Relaxed structures from a DFT study of C at the coincidence interface of Ir(111) with Si-terminated 3C-SiC(111)

They can include metastable forms and reference structures, such as a clean host or a free molecule. Learned potentials proposed many of the starting structures, and made any amorphous part.

A slab (C37Ir72Si36, net moment 8.7 μB), relaxed in r2SCAN with the first 30 atoms held:
145
Lattice="8.1561 4.7089 0 -8.1561 4.7089 0 0 0 34.1" pbc="T T F"
Si -2.704 1.57 14.015
Si -0.006 3.127 14.015
Si -2.704 4.686 14.015
Si 2.734 4.686 14.015
Si -5.423 6.279 14.015
Si 0.014 6.279 14.015
Si -2.725 7.836 14.015
Si 2.713 7.836 14.015
Si 0.015 9.395 14.015
C -1.805 3.128 14.529
C 3.633 3.128 14.529
C 0.914 7.837 14.529
C 0.914 1.558 14.646
C -4.523 4.697 14.616
C 0.914 4.697 14.616
C 6.351 4.697 14.616
C -1.805 6.267 14.646
C 3.633 6.267 14.646
Ir -0.451 0.755 16.574
Ir -4.536 3.142 16.574
Ir -1.805 3.128 16.617
Ir 0.901 3.142 16.574
Ir 3.633 3.128 16.617
Ir -5.864 5.487 16.574
Ir -3.17 5.464 16.574
Ir -0.426 5.486 16.574
Ir 2.267 5.464 16.574
Ir 5.011 5.486 16.574
Ir 0.914 7.837 16.617
Ir -1.818 7.851 16.574
Si 0.008 3.128 6.496
Si -2.711 4.698 6.496
Si 2.726 4.698 6.496
Si -5.43 6.267 6.496
Si 0.007 6.267 6.496
Si 5.445 6.267 6.496
Si -2.71 7.837 6.496
Si 2.727 7.837 6.496
Si 0.008 9.407 6.496
C 0.914 1.558 7.087
C -1.805 3.128 7.083
C 3.633 3.128 7.083
C -4.523 4.698 7.087
C 0.914 4.698 7.087
C 6.351 4.698 7.087
C -1.805 6.267 7.087
C 3.633 6.267 7.087
C 0.914 7.837 7.083
Si 0.914 1.558 8.994
Si -1.805 3.128 8.99
Si 3.633 3.128 8.99
Si -4.523 4.698 8.994
Si 0.914 4.698 8.994
Si 6.351 4.698 8.994
Si -1.805 6.267 8.994
Si 3.633 6.267 8.994
Si 0.914 7.837 8.99
C -0.9 1.561 9.598
C -3.614 3.128 9.598
C 1.823 3.128 9.598
C -6.337 4.695 9.598
C -0.899 4.695 9.598
C 4.538 4.695 9.598
C -3.619 6.269 9.598
C 1.819 6.269 9.598
C -0.896 7.837 9.598
Si -0.9 1.56 11.5
Si -3.615 3.128 11.5
Si 1.822 3.128 11.5
Si -6.337 4.696 11.5
Si -0.899 4.696 11.5
Si 4.538 4.696 11.5
Si -3.618 6.269 11.5
Si 1.819 6.269 11.5
Si -0.897 7.837 11.5
C 0.018 3.127 12.104
C -8.152 4.707 12.104
C -2.715 4.707 12.104
C 2.722 4.707 12.104
C -5.436 6.259 12.104
C 0.001 6.259 12.104
C 5.439 6.259 12.104
C -2.701 7.836 12.104
C 2.737 7.836 12.104
Ir -4.525 4.696 18.725
Ir 0.911 4.697 18.725
Ir 6.348 4.695 18.729
Ir -3.174 2.334 18.791
Ir -0.434 2.34 18.794
Ir 2.264 2.334 18.791
Ir -7.246 4.709 18.793
Ir -1.81 4.711 18.79
Ir 3.627 4.71 18.791
Ir -3.153 7.047 18.791
Ir -0.455 7.043 18.791
Ir 2.286 7.047 18.79
Ir -1.804 1.557 20.983
Ir 0.913 1.557 21.017
Ir -5.878 3.913 20.985
Ir -3.161 3.912 20.984
Ir -0.443 3.916 20.985
Ir 2.268 3.912 20.984
Ir 4.993 3.913 20.985
Ir -4.527 6.264 20.984
Ir -1.805 6.271 21.019
Ir 0.914 6.271 20.984
Ir 3.636 6.264 21.019
Ir -0.446 8.624 20.983
Ir -0.447 0.775 23.225
Ir -4.53 3.135 23.206
Ir -1.807 3.126 23.232
Ir 0.921 3.127 23.227
Ir 3.643 3.133 23.209
Ir -5.882 5.485 23.227
Ir -3.165 5.484 23.221
Ir -0.444 5.47 23.206
Ir 2.272 5.484 23.222
Ir 4.994 5.484 23.227
Ir -1.799 7.837 23.227
Ir 0.911 7.836 23.232
Ir -3.161 2.342 25.428
Ir -0.445 2.336 25.432
Ir 2.27 2.341 25.426
Ir -7.248 4.701 25.432
Ir -4.528 4.701 25.422
Ir -1.804 4.692 25.427
Ir 0.914 4.691 25.422
Ir 3.637 4.701 25.428
Ir 6.358 4.701 25.427
Ir -3.158 7.054 25.428
Ir -0.444 7.055 25.428
Ir 2.27 7.055 25.427
Ir -5.831 3.883 27.596
Ir -3.164 3.915 27.598
Ir 2.275 3.912 27.598
Ir 4.943 3.884 27.594
Ir -0.444 3.971 27.596
Ir -4.525 6.269 27.598
Ir -1.805 6.268 27.599
Ir 0.914 6.266 27.598
Ir 3.633 6.266 27.599
Ir -1.886 1.609 27.725
Ir 0.995 1.606 27.723
Ir -0.442 8.527 27.723
C -0.452 0.77 28.688

A slab (C37Ir72Si36, net moment 5.8 μB), relaxed in r2SCAN with the first 30 atoms held:
145
Lattice="8.1561 4.7089 0 -8.1561 4.7089 0 0 0 34.1" pbc="T T F"
Si -2.704 1.57 14.015
Si -0.006 3.127 14.015
Si -2.704 4.686 14.015
Si 2.734 4.686 14.015
Si -5.423 6.279 14.015
Si 0.014 6.279 14.015
Si -2.725 7.836 14.015
Si 2.713 7.836 14.015
Si 0.015 9.395 14.015
C -1.805 3.128 14.529
C 3.633 3.128 14.529
C 0.914 7.837 14.529
C 0.914 1.558 14.646
C -4.523 4.697 14.616
C 0.914 4.697 14.616
C 6.351 4.697 14.616
C -1.805 6.267 14.646
C 3.633 6.267 14.646
Ir -0.451 0.755 16.574
Ir -4.536 3.142 16.574
Ir -1.805 3.128 16.617
Ir 0.901 3.142 16.574
Ir 3.633 3.128 16.617
Ir -5.864 5.487 16.574
Ir -3.17 5.464 16.574
Ir -0.426 5.486 16.574
Ir 2.267 5.464 16.574
Ir 5.011 5.486 16.574
Ir 0.914 7.837 16.617
Ir -1.818 7.851 16.574
C -1.805 6.267 5.694
Si 0.016 3.114 6.428
Si -8.141 4.712 6.428
Si 2.733 4.71 6.427
Si -5.447 6.267 6.428
Si 5.431 6.267 6.427
Si 2.733 7.825 6.427
Si -2.671 4.768 6.571
Si -0.073 6.267 6.571
Si -2.671 7.767 6.571
C 3.651 3.11 7.015
C -1.799 3.153 7.015
C -4.505 4.715 7.018
C 0.889 4.705 7.018
C 6.357 4.672 7.018
C 0.889 7.829 7.015
C 0.914 1.558 7.058
C 3.632 6.267 7.054
C -1.805 6.267 7.365
Si 0.914 1.558 8.964
Si -1.804 3.134 8.972
Si 3.637 3.124 8.972
Si -4.519 4.702 8.975
Si 0.907 4.699 8.975
Si 6.353 4.691 8.975
Si 3.632 6.267 8.971
Si 0.908 7.835 8.972
Si -1.805 6.267 9.166
C -0.903 1.56 9.554
C -3.614 3.13 9.564
C 1.824 3.131 9.555
C -6.335 4.693 9.555
C -0.891 4.679 9.621
C 4.539 4.693 9.564
C -3.637 6.269 9.621
C 1.816 6.269 9.564
C -0.887 7.853 9.621
Si -0.901 1.56 11.488
Si -3.615 3.129 11.491
Si 1.823 3.13 11.489
Si -6.336 4.694 11.489
Si -0.892 4.682 11.523
Si 4.538 4.695 11.491
Si -3.635 6.269 11.522
Si 1.818 6.269 11.491
Si -0.889 7.851 11.523
C 0.009 0.006 12.092
C 0.022 3.118 12.092
C -2.716 4.705 12.093
C 2.723 4.706 12.082
C -5.446 6.26 12.092
C 0.004 6.26 12.093
C 5.439 6.26 12.082
C -2.703 7.837 12.093
C 2.735 7.835 12.082
Ir -4.525 4.694 18.725
Ir 0.912 4.694 18.725
Ir 6.349 4.694 18.725
Ir -3.172 2.331 18.792
Ir -0.433 2.337 18.792
Ir 2.265 2.331 18.792
Ir -7.248 4.708 18.792
Ir -1.81 4.708 18.792
Ir 3.627 4.708 18.792
Ir -3.151 7.045 18.792
Ir -0.454 7.04 18.792
Ir 2.286 7.045 18.792
Ir -1.802 1.553 20.985
Ir 0.916 1.554 21.019
Ir -5.878 3.91 20.984
Ir -3.163 3.91 20.985
Ir -0.441 3.91 20.984
Ir 2.275 3.91 20.985
Ir 4.997 3.91 20.984
Ir -4.521 6.263 20.985
Ir -1.802 6.263 21.019
Ir 0.916 6.263 20.985
Ir 3.635 6.263 21.019
Ir -0.444 8.619 20.985
Ir -0.444 0.769 23.224
Ir -4.517 3.124 23.224
Ir -1.801 3.123 23.227
Ir 0.92 3.124 23.224
Ir 3.636 3.123 23.227
Ir -5.879 5.476 23.223
Ir -3.163 5.478 23.224
Ir -0.442 5.476 23.223
Ir 2.275 5.478 23.224
Ir 4.996 5.476 23.223
Ir -1.799 7.832 23.224
Ir 0.918 7.832 23.227
Ir -3.159 2.337 25.433
Ir -0.441 2.338 25.433
Ir 2.278 2.337 25.433
Ir -7.238 4.692 25.433
Ir -4.519 4.692 25.428
Ir -1.8 4.692 25.433
Ir 0.918 4.692 25.428
Ir 3.637 4.692 25.433
Ir 6.356 4.692 25.428
Ir -3.16 7.047 25.433
Ir -0.44 7.046 25.433
Ir 2.278 7.047 25.433
Ir -1.8 1.551 27.603
Ir 0.919 1.553 27.604
Ir -5.876 3.907 27.602
Ir -3.159 3.908 27.603
Ir -0.439 3.907 27.602
Ir 2.279 3.908 27.603
Ir 4.999 3.907 27.602
Ir -4.519 6.261 27.603
Ir -1.799 6.262 27.603
Ir 0.918 6.261 27.603
Ir 3.638 6.262 27.603
Ir -0.44 8.617 27.603

A slab (C36Ir72Si36, net moment 8.7 μB), relaxed in r2SCAN with the first 30 atoms held:
144
Lattice="8.1561 4.7089 0 -8.1561 4.7089 0 0 0 34.1" pbc="T T F"
Si -2.704 1.57 14.015
Si -0.006 3.127 14.015
Si -2.704 4.686 14.015
Si 2.734 4.686 14.015
Si -5.423 6.279 14.015
Si 0.014 6.279 14.015
Si -2.725 7.836 14.015
Si 2.713 7.836 14.015
Si 0.015 9.395 14.015
C -1.805 3.128 14.529
C 3.633 3.128 14.529
C 0.914 7.837 14.529
C 0.914 1.558 14.646
C -4.523 4.697 14.616
C 0.914 4.697 14.616
C 6.351 4.697 14.616
C -1.805 6.267 14.646
C 3.633 6.267 14.646
Ir -0.451 0.755 16.574
Ir -4.536 3.142 16.574
Ir -1.805 3.128 16.617
Ir 0.901 3.142 16.574
Ir 3.633 3.128 16.617
Ir -5.864 5.487 16.574
Ir -3.17 5.464 16.574
Ir -0.426 5.486 16.574
Ir 2.267 5.464 16.574
Ir 5.011 5.486 16.574
Ir 0.914 7.837 16.617
Ir -1.818 7.851 16.574
Si 0.008 3.128 6.496
Si -2.712 4.698 6.496
Si 2.725 4.698 6.496
Si -5.431 6.267 6.496
Si 0.006 6.267 6.496
Si 5.444 6.267 6.496
Si -2.711 7.837 6.496
Si 2.726 7.837 6.496
Si 0.007 9.407 6.497
C 0.913 1.558 7.087
C -1.806 3.128 7.083
C 3.632 3.128 7.083
C -4.524 4.698 7.087
C 0.913 4.698 7.087
C 6.35 4.698 7.087
C -1.806 6.267 7.087
C 3.632 6.267 7.087
C 0.913 7.837 7.083
Si 0.913 1.558 8.994
Si -1.806 3.128 8.99
Si 3.632 3.128 8.99
Si -4.524 4.698 8.994
Si 0.913 4.698 8.994
Si 6.351 4.698 8.994
Si -1.806 6.267 8.994
Si 3.632 6.267 8.994
Si 0.913 7.837 8.99
C -0.901 1.561 9.598
C -3.615 3.128 9.598
C 1.822 3.128 9.598
C -6.338 4.695 9.598
C -0.9 4.695 9.598
C 4.537 4.695 9.598
C -3.62 6.269 9.598
C 1.818 6.269 9.598
C -0.896 7.837 9.598
Si -0.9 1.56 11.5
Si -3.616 3.128 11.5
Si 1.822 3.128 11.5
Si -6.337 4.696 11.5
Si -0.9 4.696 11.5
Si 4.538 4.696 11.5
Si -3.619 6.269 11.5
Si 1.818 6.269 11.5
Si -0.897 7.837 11.5
C 0.017 3.127 12.104
C -8.153 4.707 12.104
C -2.716 4.707 12.104
C 2.722 4.707 12.104
C -5.436 6.259 12.104
C 0.001 6.259 12.104
C 5.439 6.259 12.104
C -2.701 7.836 12.104
C 2.736 7.835 12.104
Ir -4.527 4.696 18.726
Ir 0.91 4.696 18.726
Ir 6.348 4.696 18.726
Ir -3.175 2.333 18.791
Ir -0.435 2.338 18.792
Ir 2.263 2.333 18.791
Ir -7.249 4.709 18.792
Ir -1.812 4.71 18.792
Ir 3.626 4.71 18.791
Ir -3.154 7.047 18.792
Ir -0.456 7.042 18.791
Ir 2.284 7.047 18.792
Ir -1.806 1.557 20.985
Ir 0.913 1.558 21.019
Ir -5.881 3.913 20.984
Ir -3.166 3.913 20.985
Ir -0.444 3.913 20.984
Ir 2.272 3.913 20.985
Ir 4.993 3.913 20.984
Ir -4.524 6.266 20.984
Ir -1.806 6.267 21.019
Ir 0.913 6.266 20.985
Ir 3.632 6.266 21.019
Ir -0.447 8.622 20.985
Ir -0.448 0.774 23.223
Ir -4.522 3.128 23.224
Ir -1.806 3.128 23.227
Ir 0.915 3.128 23.223
Ir 3.632 3.128 23.226
Ir -5.884 5.48 23.223
Ir -3.167 5.483 23.223
Ir -0.447 5.48 23.223
Ir 2.27 5.483 23.223
Ir 4.991 5.48 23.223
Ir -1.804 7.837 23.224
Ir 0.913 7.836 23.227
Ir -3.164 2.343 25.433
Ir -0.446 2.343 25.433
Ir 2.273 2.343 25.433
Ir -7.243 4.697 25.433
Ir -4.524 4.697 25.428
Ir -1.806 4.697 25.433
Ir 0.913 4.697 25.428
Ir 3.632 4.697 25.433
Ir 6.35 4.697 25.428
Ir -3.165 7.052 25.433
Ir -0.446 7.052 25.433
Ir 2.273 7.052 25.433
Ir -1.806 1.557 27.603
Ir 0.913 1.558 27.604
Ir -5.882 3.913 27.602
Ir -3.165 3.913 27.603
Ir -0.444 3.913 27.602
Ir 2.273 3.914 27.602
Ir 4.992 3.912 27.602
Ir -4.524 6.266 27.603
Ir -1.805 6.267 27.604
Ir 0.912 6.266 27.603
Ir 3.632 6.268 27.604
Ir -0.446 8.622 27.603
